Relaxed structures: P63/mmc Re(10-10) on Fm-3m TiC(100)

3 cells of Re(10-10) on 4 of TiC(100), with [0001] along [001]; the film is strained by +4.8% and −2.7% in the plane and −0.5% along its normal. The learned potential PET-MAD placed the film on the substrate, for up to three pairs of terminations. DFT then relaxed up to 6 Å on each side of the interface, with the rest of the substrate held and the rest of the film rigid, and the same atoms of each slab alone.

The interface (C24Re30Ti24), relaxed in r2SCAN+rVV10:
78
Lattice="3.0589 3.0589 0 -6.1178 6.1178 0 0 0 35.84" pbc="T T F"
C -0.001 3.059 6.564
C 3.058 3.059 6.564
C -3.06 6.118 6.564
C -0.001 6.118 6.564
Ti 1.528 1.53 6.664
Ti -1.531 4.589 6.664
Ti 1.528 4.589 6.664
Ti -1.531 7.648 6.664
C 1.528 1.529 8.737
C -1.531 4.588 8.737
C 1.528 4.588 8.737
C -1.531 7.647 8.737
Ti -0.001 0.002 8.753
Ti -3.06 3.061 8.753
Ti -0.001 3.061 8.753
Ti -3.06 6.12 8.753
Ti -1.53 1.532 10.898
Ti 1.528 1.532 10.898
C 0 3.058 10.89
C 3.058 3.058 10.89
Ti -4.589 4.591 10.898
Ti -1.53 4.591 10.898
C -3.059 6.117 10.89
C 0 6.117 10.89
Ti -0.001 0.001 13.028
Ti -0.006 3.065 13.037
Ti -3.054 6.114 13.037
Ti -0.001 6.118 13.049
C -1.528 1.529 13.072
C 1.531 1.533 13.074
C -4.591 4.592 13.072
C -1.532 4.588 13.052
Ti 1.528 1.529 15.121
Ti -1.51 1.529 15.169
C 0.016 3.048 15.222
Ti -4.591 4.61 15.17
Ti -1.542 4.577 15.181
C -3.071 6.135 15.222
C -0.011 6.108 15.212
C 3.056 3.058 15.266
Ti 0 3.148 17.29
Ti -2.971 6.119 17.29
Ti -0.059 6.061 17.274
Ti 3.031 3.033 17.363
C -1.571 4.548 17.358
C 1.53 4.574 17.683
C -1.546 7.649 17.682
C 1.553 1.555 18.025
Re -2.029 4.09 19.333
Re -0.156 1.808 19.407
Re -4.311 5.963 19.407
Re 0.415 4.486 20.026
Re -1.633 6.534 20.027
Re 2.356 2.357 20.136
Re 0.874 0.875 21.733
Re -1.14 2.95 21.674
Re -3.17 4.979 21.674
Re 1.393 3.456 22.406
Re -0.631 5.488 22.367
Re -2.662 7.511 22.406
Re -0.132 1.913 24.036
Re -2.161 3.959 24.04
Re -4.207 5.988 24.036
Re 2.419 2.421 24.758
Re 0.38 4.46 24.758
Re -1.659 6.499 24.758
Re 0.89 0.89 26.375
Re -1.149 2.929 26.375
Re -3.188 4.968 26.375
Re 1.399 3.439 27.161
Re -0.641 5.478 27.161
Re -2.68 7.518 27.161
Re -0.133 1.915 28.758
Re -2.172 3.954 28.758
Re -4.211 5.994 28.758
Re 2.418 2.423 29.361
Re 0.378 4.463 29.361
Re -1.661 6.502 29.361

The strained slab of P63/mmc Re(10-10) alone (Re30), relaxed in r2SCAN+rVV10:
30
Lattice="3.0589 3.0589 0 -6.1178 6.1178 0 0 0 23.04" pbc="T T F"
Re -0.072 1.964 6.579
Re -2.111 4.004 6.579
Re -4.15 6.043 6.579
Re 0.439 4.513 7.182
Re -1.601 6.553 7.182
Re -3.64 8.592 7.182
Re -1.091 2.983 8.809
Re -3.13 5.022 8.809
Re -5.169 7.062 8.809
Re 1.458 3.493 9.534
Re -0.581 5.533 9.534
Re -2.62 7.572 9.534
Re -0.072 1.964 11.188
Re -2.111 4.004 11.188
Re -4.15 6.043 11.188
Re 0.439 4.513 11.888
Re -1.601 6.552 11.888
Re -3.64 8.592 11.888
Re -1.09 2.982 13.505
Re -3.13 5.022 13.505
Re -5.169 7.061 13.505
Re 1.458 3.492 14.291
Re -0.582 5.532 14.291
Re -2.621 7.571 14.291
Re -0.074 1.968 15.888
Re -2.113 4.008 15.888
Re -4.152 6.047 15.888
Re 2.477 2.477 16.492
Re 0.437 4.516 16.492
Re -1.602 6.555 16.492
